Relaxed structures from a DFT study of a recoiling N atom in Si3N4; β-Si3N4 structure, on a threefold axis, bonded to 3 Si, 182-atom cell at 0 K, 87° from pointing at a bonded neighbour, on a line that passes 0.1 Å from the N atom 2.9 Å ahead

They can include metastable forms, forms that only their symmetry keeps from distorting, and reference structures, such as a clean host or a free molecule. Many lattices were held, and may come from another functional. Learned potentials proposed many of the starting structures, and made any amorphous part.

The perfect crystal (Si3N4), relaxed in r2SCAN with the lattice free:
{"group": "P6_3/m", "cell": {"a": 7.602, "c": 2.905}, "sites": [["N", "2d", "1/3", "2/3", 0.75], ["N", "6h", 0.0309, 0.7006, 0.25], ["Si", "6h", 0.1751, 0.769, 0.75]]}

A supercell (104 N and 78 Si atoms), relaxed in r2SCAN:
182
Lattice="11.4032 6.5836 0 11.4032 -6.5836 2.9051 7.6021 0 -11.6204" pbc="T T T"
N 12.811 -0.204 -10.894
Si 10.024 1.153 -10.894
Si 12.995 1.521 -10.894
N 11.403 2.195 -10.894
N 16.225 2.175 -10.894
Si 18.793 3.91 -10.894
N 20.378 4.613 -10.894
N 11.403 -2.195 -9.442
N 14.184 -2.175 -9.442
N 19.005 -2.195 -9.442
Si 9.811 -1.521 -9.442
Si 17.413 -1.521 -9.442
Si 12.783 -1.153 -9.442
Si 20.385 -1.153 -9.442
N 9.996 0.204 -9.442
N 17.598 0.204 -9.442
N 13.831 1.971 -9.442
N 21.433 1.971 -9.442
Si 15.417 2.673 -9.442
Si 23.019 2.673 -9.442
N 15.204 4.389 -9.442
N 17.985 4.409 -9.442
Si 16.584 5.431 -9.442
Si 16.796 -5.063 -7.989
N 15.204 -4.389 -7.989
N 20.026 -4.409 -7.989
Si 14.992 -2.673 -7.989
Si 22.594 -2.673 -7.989
N 16.577 -1.971 -7.989
N 24.179 -1.971 -7.989
N 12.811 -0.204 -7.989
N 20.413 -0.204 -7.989
N 28.015 -0.204 -7.989
Si 10.024 1.153 -7.989
Si 17.626 1.153 -7.989
Si 25.228 1.153 -7.989
Si 12.995 1.521 -7.989
Si 20.597 1.521 -7.989
N 11.403 2.195 -7.989
N 16.225 2.175 -7.989
N 19.005 2.195 -7.989
N 23.827 2.175 -7.989
Si 18.793 3.91 -7.989
N 20.378 4.613 -7.989
N 16.612 6.38 -7.989
N 17.632 -4.613 -6.536
Si 19.218 -3.91 -6.536
N 11.403 -2.195 -6.536
N 14.184 -2.175 -6.536
N 19.005 -2.195 -6.536
N 21.786 -2.175 -6.536
Si 9.811 -1.521 -6.536
Si 17.413 -1.521 -6.536
Si 25.015 -1.521 -6.536
Si 12.783 -1.153 -6.536
Si 20.385 -1.153 -6.536
N 9.996 0.204 -6.536
N 17.598 0.204 -6.536
N 25.2 0.204 -6.536
N 13.831 1.971 -6.536
N 21.433 1.971 -6.536
Si 15.417 2.673 -6.536
Si 23.019 2.673 -6.536
N 15.204 4.389 -6.536
N 17.985 4.409 -6.536
Si 13.612 5.063 -6.536
Si 16.584 5.431 -6.536
Si 16.796 -5.063 -5.084
N 12.424 -4.409 -5.084
N 15.204 -4.389 -5.084
N 20.026 -4.409 -5.084
Si 14.992 -2.673 -5.084
Si 22.594 -2.673 -5.084
N 8.975 -1.971 -5.084
N 16.577 -1.971 -5.084
N 24.179 -1.971 -5.084
N 5.209 -0.204 -5.084
N 12.811 -0.204 -5.084
N 20.413 -0.204 -5.084
Si 10.024 1.153 -5.084
Si 17.626 1.153 -5.084
Si 25.228 1.153 -5.084
Si 12.995 1.521 -5.084
Si 20.597 1.521 -5.084
N 8.623 2.175 -5.084
N 11.403 2.195 -5.084
N 16.225 2.175 -5.084
N 19.005 2.195 -5.084
Si 11.191 3.91 -5.084
Si 18.793 3.91 -5.084
N 12.776 4.613 -5.084
N 17.632 -4.613 -3.631
Si 11.616 -3.91 -3.631
Si 19.218 -3.91 -3.631
N 11.403 -2.195 -3.631
N 14.184 -2.175 -3.631
N 19.005 -2.195 -3.631
N 21.786 -2.175 -3.631
Si 9.811 -1.521 -3.631
Si 17.413 -1.521 -3.631
Si 5.181 -1.153 -3.631
Si 12.783 -1.153 -3.631
Si 20.385 -1.153 -3.631
N 9.996 0.204 -3.631
N 17.598 0.204 -3.631
N 25.2 0.204 -3.631
N 6.229 1.971 -3.631
N 13.831 1.971 -3.631
N 21.433 1.971 -3.631
Si 7.815 2.673 -3.631
Si 15.417 2.673 -3.631
N 10.383 4.409 -3.631
N 15.204 4.389 -3.631
N 17.985 4.409 -3.631
Si 13.612 5.063 -3.631
Si 13.825 -5.431 -2.179
Si 16.796 -5.063 -2.179
N 12.424 -4.409 -2.179
N 15.204 -4.389 -2.179
Si 7.39 -2.673 -2.179
Si 14.992 -2.673 -2.179
N 8.975 -1.971 -2.179
N 16.577 -1.971 -2.179
N 5.209 -0.204 -2.179
N 12.811 -0.204 -2.179
N 20.413 -0.204 -2.179
Si 10.024 1.153 -2.179
Si 17.626 1.153 -2.179
Si 5.393 1.521 -2.179
Si 12.995 1.521 -2.179
Si 20.597 1.521 -2.179
N 8.623 2.175 -2.179
N 11.403 2.195 -2.179
N 16.225 2.175 -2.179
N 19.005 2.195 -2.179
Si 11.191 3.91 -2.179
N 12.776 4.613 -2.179
N 13.797 -6.38 -0.726
N 10.03 -4.613 -0.726
Si 11.616 -3.91 -0.726
N 6.582 -2.175 -0.726
N 11.403 -2.195 -0.726
N 14.184 -2.175 -0.726
N 19.005 -2.195 -0.726
Si 9.811 -1.521 -0.726
Si 17.413 -1.521 -0.726
Si 5.181 -1.153 -0.726
Si 12.783 -1.153 -0.726
Si 20.385 -1.153 -0.726
N 2.394 0.204 -0.726
N 9.996 0.204 -0.726
N 17.598 0.204 -0.726
N 6.229 1.971 -0.726
N 13.831 1.971 -0.726
Si 7.815 2.673 -0.726
Si 15.417 2.673 -0.726
N 10.383 4.409 -0.726
N 15.204 4.389 -0.726
Si 13.612 5.063 -0.726
Si 13.825 -5.431 0.726
N 12.424 -4.409 0.726
N 15.204 -4.389 0.726
Si 7.39 -2.673 0.726
Si 14.992 -2.673 0.726
N 8.975 -1.971 0.726
N 16.577 -1.971 0.726
N 12.811 -0.204 0.726
N 20.413 -0.204 0.726
Si 10.024 1.153 0.726
Si 17.626 1.153 0.726
Si 12.995 1.521 0.726
Si 20.597 1.521 0.726
N 11.403 2.195 0.726
N 16.225 2.175 0.726
N 19.005 2.195 0.726
N 10.03 -4.613 2.179
Si 11.616 -3.91 2.179
N 14.184 -2.175 2.179
N 19.005 -2.195 2.179
Si 17.413 -1.521 2.179
Si 20.385 -1.153 2.179
N 17.598 0.204 2.179

A supercell after a recoil (104 N and 78 Si atoms), relaxed in r2SCAN:
182
Lattice="11.4032 6.5836 0 11.4032 -6.5836 2.9051 7.6021 0 -11.6204" pbc="T T T"
N 12.809 -0.2 -10.83
Si 10.022 1.154 -10.828
Si 12.996 1.527 -10.832
N 11.396 2.195 -10.822
N 16.221 2.161 -10.82
Si 18.783 3.905 -10.832
N 20.372 4.608 -10.831
N 11.403 -2.199 -9.381
N 14.193 -2.165 -9.374
Si 9.808 -1.528 -9.383
Si 17.409 -1.511 -9.382
Si 12.782 -1.151 -9.38
Si 20.384 -1.157 -9.381
N 9.982 0.201 -9.383
N 17.597 0.205 -9.373
N 25.208 0.203 -9.376
N 13.827 1.977 -9.376
N 21.437 1.952 -9.373
Si 15.417 2.676 -9.374
Si 23.023 2.665 -9.381
N 17.978 4.403 -9.375
Si 16.582 5.435 -9.373
N 18.998 -2.188 -9.32
N 15.201 4.392 -9.338
Si 16.797 -5.052 -7.928
N 15.206 -4.387 -7.919
N 20.02 -4.379 -7.918
Si 14.987 -2.678 -7.924
Si 22.58 -2.678 -7.928
N 16.594 -1.976 -7.918
N 24.148 -1.954 -7.911
N 12.809 -0.202 -7.928
N 20.385 -0.218 -7.918
N 28.043 -0.187 -7.91
Si 10.028 1.145 -7.93
Si 25.23 1.147 -7.927
Si 17.626 1.156 -7.928
Si 12.995 1.523 -7.925
Si 20.593 1.522 -7.924
N 11.399 2.193 -7.931
N 16.222 2.167 -7.915
N 19.003 2.193 -7.92
N 23.831 2.174 -7.927
Si 18.788 3.912 -7.925
N 20.377 4.606 -7.929
N 16.628 6.392 -7.923
N 17.633 -4.567 -6.465
Si 19.223 -3.908 -6.465
N 11.402 -2.198 -6.474
N 14.182 -2.171 -6.479
N 21.741 -2.195 -6.465
Si 9.81 -1.525 -6.476
Si 17.399 -1.519 -6.466
Si 25.009 -1.522 -6.467
Si 12.778 -1.15 -6.475
Si 20.373 -1.148 -6.466
N 10.002 0.196 -6.486
N 17.619 0.189 -6.467
N 25.202 0.203 -6.471
N 13.83 1.974 -6.473
N 21.436 1.965 -6.48
Si 15.413 2.68 -6.467
Si 23.022 2.672 -6.476
N 15.198 4.397 -6.463
N 17.979 4.41 -6.473
Si 13.598 5.064 -6.466
Si 16.582 5.441 -6.466
Si 16.794 -5.051 -5.004
N 12.424 -4.41 -5.024
N 15.202 -4.389 -5.025
N 20.023 -4.406 -5.028
Si 14.976 -2.679 -5.025
Si 22.58 -2.68 -5.005
N 8.972 -1.969 -5.023
N 16.572 -1.968 -5.029
N 24.157 -1.962 -5.017
N 5.215 -0.191 -5.016
N 12.814 -0.203 -5.024
N 20.405 -0.202 -5.031
Si 10.024 1.14 -5.022
Si 25.225 1.15 -5.019
Si 17.629 1.156 -5.004
Si 12.992 1.523 -5.019
Si 20.595 1.534 -5.026
N 8.618 2.117 -5.027
N 11.402 2.189 -5.027
N 16.224 2.169 -5.02
N 19.002 2.199 -5.028
Si 11.168 3.903 -5.009
Si 18.788 3.918 -5.019
N 12.757 4.615 -5.015
N 19 -2.191 -3.813
N 17.626 -4.593 -3.561
Si 11.616 -3.908 -3.572
Si 19.22 -3.908 -3.558
N 11.401 -2.196 -3.566
N 14.166 -2.184 -3.582
N 21.766 -2.186 -3.562
Si 9.81 -1.521 -3.567
Si 17.403 -1.522 -3.559
Si 12.776 -1.151 -3.571
Si 5.176 -1.144 -3.566
Si 20.378 -1.145 -3.56
N 10.02 0.193 -3.569
N 17.606 0.203 -3.563
N 25.192 0.204 -3.566
N 6.216 2.024 -3.565
N 13.832 1.97 -3.567
N 21.431 1.985 -3.584
Si 15.416 2.674 -3.561
Si 7.813 2.751 -3.57
N 10.337 4.375 -3.566
N 15.199 4.392 -3.565
N 17.978 4.412 -3.568
Si 13.6 5.063 -3.565
Si 13.818 -5.43 -2.113
Si 16.795 -5.043 -2.103
N 12.414 -4.412 -2.117
N 15.193 -4.388 -2.12
Si 7.386 -2.67 -2.115
Si 14.972 -2.67 -2.118
N 8.97 -1.963 -2.115
N 16.521 -1.937 -2.122
N 5.213 -0.191 -2.116
N 12.817 -0.206 -2.117
N 20.463 -0.174 -2.122
Si 10.021 1.143 -2.115
Si 17.635 1.147 -2.104
Si 5.395 1.541 -2.117
Si 12.992 1.521 -2.114
Si 20.604 1.533 -2.119
N 8.614 2.121 -2.112
N 11.403 2.19 -2.111
N 16.227 2.17 -2.111
N 19.006 2.203 -2.122
Si 11.166 3.904 -2.118
N 12.758 4.615 -2.116
N 19 -2.193 -1.509
N 13.785 -6.378 -0.659
N 10.022 -4.578 -0.666
Si 11.611 -3.904 -0.665
N 6.579 -2.17 -0.661
N 14.153 -2.196 -0.665
Si 17.472 -1.557 -0.666
Si 9.808 -1.518 -0.662
Si 12.777 -1.154 -0.665
Si 20.315 -1.187 -0.666
Si 5.178 -1.146 -0.666
N 2.368 0.209 -0.657
N 10.01 0.198 -0.655
N 17.642 0.19 -0.662
N 6.222 1.989 -0.659
N 13.832 1.969 -0.66
Si 7.822 2.675 -0.662
Si 15.418 2.674 -0.662
N 10.368 4.4 -0.658
N 15.198 4.394 -0.665
Si 13.599 5.062 -0.666
N 11.398 -2.19 -0.649
N 18.999 -2.19 0.13
Si 13.817 -5.426 0.791
N 12.413 -4.403 0.794
N 15.194 -4.388 0.797
Si 7.389 -2.674 0.789
Si 14.977 -2.669 0.787
N 8.973 -1.964 0.794
N 16.522 -1.933 0.793
N 12.81 -0.209 0.793
N 20.469 -0.177 0.793
Si 17.637 1.142 0.785
Si 10.021 1.152 0.788
Si 12.994 1.517 0.789
Si 20.604 1.529 0.786
N 11.403 2.191 0.798
N 16.229 2.169 0.787
N 19.007 2.2 0.794
N 10.024 -4.586 2.249
Si 11.606 -3.904 2.239
N 14.159 -2.19 2.25
Si 17.396 -1.524 2.244
Si 20.383 -1.137 2.244
N 19 -2.187 2.401
